Relaxed structures from a DFT study of CH2NCC adsorbed on Ni/Si-terminated NiSi(111)

They can include metastable forms and reference structures, such as a clean host or a free molecule. Learned potentials proposed many of the starting structures, and made any amorphous part.

A slab (C3H2NNi42Si48), relaxed in rev-vdW-DF2 with the first 51 atoms held:
96
Lattice="12.2077 0 0 -3.6401 9.4845 0 0 0 22.5" pbc="T T F"
Si 10.925 0.632 6
Si 5.643 3.794 6
Si 0.36 6.955 6
Ni 10.224 2.833 6.214
Ni 4.942 5.995 6.214
Ni -0.341 9.156 6.214
Si 5.426 0.475 6.349
Si 0.144 3.637 6.349
Si 7.069 6.798 6.349
Si 1.746 1.488 6.425
Si 8.671 4.65 6.425
Si 3.389 7.811 6.425
Ni 3.874 2.291 6.56
Ni -1.409 5.453 6.56
Ni 5.516 8.614 6.56
Si 8.455 1.331 6.774
Si 3.172 4.492 6.774
Si -2.11 7.654 6.774
Ni 6.365 2.25 7.511
Ni 1.083 5.412 7.511
Ni 8.008 8.573 7.511
Ni -0.119 1.743 7.78
Ni 6.806 4.905 7.78
Ni 1.523 8.066 7.78
Si 9.998 2.662 8.517
Si 4.716 5.824 8.517
Si -0.567 8.985 8.517
Ni 2.372 1.702 8.731
Ni 9.297 4.863 8.731
Ni 4.015 8.025 8.731
Si 6.102 0.357 8.942
Si 4.499 2.505 8.866
Si 0.82 3.518 8.942
Si -0.783 5.667 8.866
Si 7.745 6.68 8.942
Si 6.142 8.828 8.866
Ni 8.229 1.16 9.077
Ni 2.947 4.321 9.077
Ni -2.336 7.483 9.077
Si 0.603 0.2 9.291
Si 7.528 3.361 9.291
Si 2.246 6.522 9.291
Ni 10.721 1.119 10.028
Ni 5.438 4.28 10.028
Ni 0.156 7.441 10.028
Ni 4.236 0.612 10.297
Ni -1.046 3.773 10.297
Ni 5.879 6.934 10.297
Si 2.147 1.531 11.033
Si 9.072 4.692 11.033
Si 3.789 7.854 11.033
Ni 6.72 0.565 11.242
Ni 1.431 3.726 11.266
Ni 8.349 6.889 11.305
Si 8.854 1.352 11.419
Si 3.585 4.498 11.416
Si -0.082 5.549 11.442
Si -1.693 7.679 11.386
Si 6.811 8.718 11.392
Ni 0.402 0.012 11.537
Si 5.181 2.371 11.483
Ni 7.326 3.191 11.635
Ni 2.05 6.324 11.599
Si -0.314 2.215 11.774
Si 6.582 5.369 11.76
Si 1.327 8.544 11.791
Ni 9.756 3.128 12.572
Ni 4.492 6.277 12.638
Ni -0.796 9.451 12.576
Ni -1.983 5.756 12.734
Ni 4.953 8.918 12.839
Ni 3.287 2.575 12.852
Si 6.546 0.217 13.629
Ni 7.422 8.994 13.574
Ni 5.745 2.466 13.724
Si 1.229 3.462 13.665
Ni 0.42 5.659 13.699
Si 8.691 7.128 13.802
Si 0.98 0.245 13.894
Si 9.549 1.182 14.015
Ni -0.517 1.944 13.964
Si 4.103 4.331 14.028
Ni 6.267 4.907 13.961
Si 2.546 6.377 13.96
Si -1.033 7.511 13.99
Ni 1.134 8.178 13.997
Si 7.913 2.862 14.121
Si 6.082 7.256 14.069
Si 4.194 0.903 14.285
Si -1.244 4.16 14.279
C 7.447 6.252 15.008
C 7.628 4.932 15.267
N 8.503 3.985 15.494
C 9.888 4.242 15.926
H 9.95 5.236 16.396
H 10.199 3.472 16.645

A slab (C3H2NNi42Si48), relaxed in rev-vdW-DF2 with the first 51 atoms held:
96
Lattice="12.2077 0 0 -3.6401 9.4845 0 0 0 22.5" pbc="T T F"
Si 10.925 0.632 6
Si 5.643 3.794 6
Si 0.36 6.955 6
Ni 10.224 2.833 6.214
Ni 4.942 5.995 6.214
Ni -0.341 9.156 6.214
Si 5.426 0.475 6.349
Si 0.144 3.637 6.349
Si 7.069 6.798 6.349
Si 1.746 1.488 6.425
Si 8.671 4.65 6.425
Si 3.389 7.811 6.425
Ni 3.874 2.291 6.56
Ni -1.409 5.453 6.56
Ni 5.516 8.614 6.56
Si 8.455 1.331 6.774
Si 3.172 4.492 6.774
Si -2.11 7.654 6.774
Ni 6.365 2.25 7.511
Ni 1.083 5.412 7.511
Ni 8.008 8.573 7.511
Ni -0.119 1.743 7.78
Ni 6.806 4.905 7.78
Ni 1.523 8.066 7.78
Si 9.998 2.662 8.517
Si 4.716 5.824 8.517
Si -0.567 8.985 8.517
Ni 2.372 1.702 8.731
Ni 9.297 4.863 8.731
Ni 4.015 8.025 8.731
Si 6.102 0.357 8.942
Si 4.499 2.505 8.866
Si 0.82 3.518 8.942
Si -0.783 5.667 8.866
Si 7.745 6.68 8.942
Si 6.142 8.828 8.866
Ni 8.229 1.16 9.077
Ni 2.947 4.321 9.077
Ni -2.336 7.483 9.077
Si 0.603 0.2 9.291
Si 7.528 3.361 9.291
Si 2.246 6.522 9.291
Ni 10.721 1.119 10.028
Ni 5.438 4.28 10.028
Ni 0.156 7.441 10.028
Ni 4.236 0.612 10.297
Ni -1.046 3.773 10.297
Ni 5.879 6.934 10.297
Si 2.147 1.531 11.033
Si 9.072 4.692 11.033
Si 3.789 7.854 11.033
Ni 1.423 3.732 11.234
Ni 6.703 0.573 11.252
Ni 8.364 6.895 11.275
Si 8.854 1.358 11.414
Si 3.557 4.528 11.383
Si -1.695 7.665 11.404
Si 6.843 8.712 11.397
Si 5.146 2.389 11.478
Si -0.084 5.543 11.491
Ni 0.403 0.019 11.579
Ni 7.301 3.152 11.553
Ni 2.044 6.39 11.651
Si -0.347 2.231 11.809
Si 6.627 5.367 11.784
Si 1.314 8.577 11.868
Ni 4.523 6.267 12.49
Ni -0.799 9.474 12.533
Ni 9.683 3.081 12.721
Ni 4.966 8.873 12.668
Ni 3.236 2.673 12.817
Ni -1.96 5.745 12.849
Si 6.393 0.606 13.639
Si 1.207 3.427 13.62
Ni 7.465 8.774 13.591
Ni 5.66 2.708 13.737
Ni 0.454 5.719 13.748
Si 8.227 6.535 13.654
Si 0.969 0.119 13.924
Si 7.79 3.468 13.895
Ni -0.54 1.856 14.01
Si 4.197 4.45 14.028
Ni 6.352 5.148 13.993
Si -1.095 7.576 14.006
Si 9.561 1.003 14.061
Si 2.634 6.183 14.073
Ni 1.01 8.457 14.128
Si 5.864 7.316 14.219
Si 4.033 1.118 14.308
Si -1.082 4.098 14.303
C 7.954 0.099 14.549
C 4.339 8.194 14.895
N 3.2 7.5 15.245
C 2.087 8.226 15.781
H 2.399 9.126 16.326
H 1.455 7.581 16.404

A slab (C3H2NNi42Si48), relaxed in rev-vdW-DF2 with the first 51 atoms held:
96
Lattice="12.2077 0 0 -3.6401 9.4845 0 0 0 22.5" pbc="T T F"
Si 10.925 0.632 6
Si 5.643 3.794 6
Si 0.36 6.955 6
Ni 10.224 2.833 6.214
Ni 4.942 5.995 6.214
Ni -0.341 9.156 6.214
Si 5.426 0.475 6.349
Si 0.144 3.637 6.349
Si 7.069 6.798 6.349
Si 1.746 1.488 6.425
Si 8.671 4.65 6.425
Si 3.389 7.811 6.425
Ni 3.874 2.291 6.56
Ni -1.409 5.453 6.56
Ni 5.516 8.614 6.56
Si 8.455 1.331 6.774
Si 3.172 4.492 6.774
Si -2.11 7.654 6.774
Ni 6.365 2.25 7.511
Ni 1.083 5.412 7.511
Ni 8.008 8.573 7.511
Ni -0.119 1.743 7.78
Ni 6.806 4.905 7.78
Ni 1.523 8.066 7.78
Si 9.998 2.662 8.517
Si 4.716 5.824 8.517
Si -0.567 8.985 8.517
Ni 2.372 1.702 8.731
Ni 9.297 4.863 8.731
Ni 4.015 8.025 8.731
Si 6.102 0.357 8.942
Si 4.499 2.505 8.866
Si 0.82 3.518 8.942
Si -0.783 5.667 8.866
Si 7.745 6.68 8.942
Si 6.142 8.828 8.866
Ni 8.229 1.16 9.077
Ni 2.947 4.321 9.077
Ni -2.336 7.483 9.077
Si 0.603 0.2 9.291
Si 7.528 3.361 9.291
Si 2.246 6.522 9.291
Ni 10.721 1.119 10.028
Ni 5.438 4.28 10.028
Ni 0.156 7.441 10.028
Ni 4.236 0.612 10.297
Ni -1.046 3.773 10.297
Ni 5.879 6.934 10.297
Si 2.147 1.531 11.033
Si 9.072 4.692 11.033
Si 3.789 7.854 11.033
Ni 8.371 6.897 11.196
Ni 6.71 0.571 11.303
Ni 1.428 3.726 11.264
Si 8.867 1.309 11.412
Si 5.198 2.382 11.398
Si 3.565 4.509 11.441
Si -1.712 7.682 11.38
Si -0.139 5.542 11.471
Si 6.864 8.694 11.531
Ni 0.42 0.049 11.622
Ni 7.339 3.177 11.582
Ni 2.027 6.31 11.614
Si -0.325 2.233 11.8
Si 6.622 5.406 11.781
Si 1.346 8.531 11.779
Ni -0.74 9.423 12.439
Ni 9.744 3.131 12.509
Ni 4.436 6.253 12.693
Ni 3.338 2.51 12.753
Ni -2.063 5.862 12.807
Ni 4.963 8.88 12.851
Ni 5.86 2.346 13.58
Si 0.918 3.695 13.608
Si 8.194 6.706 13.588
Si 6.571 0.099 13.681
Ni 0.267 5.859 13.691
Ni 7.452 8.951 13.786
Si 4.542 4.157 13.918
Si 1.114 0.446 14.04
Si 9.425 1.214 14.043
Ni -0.661 1.977 13.954
Si 7.921 3.212 13.964
Ni 6.551 5.056 13.972
Si -1.213 7.736 14.024
Ni 1.027 8.254 13.978
Si 2.451 6.498 14.064
Si 4.235 0.934 14.338
Si -1.35 4.195 14.328
Si 5.906 7.276 14.293
C 2.533 1.695 14.609
C 2.37 3.11 14.629
N 3.306 4.047 15.18
C 2.828 5.35 15.638
H 1.918 5.255 16.25
H 3.627 5.813 16.242
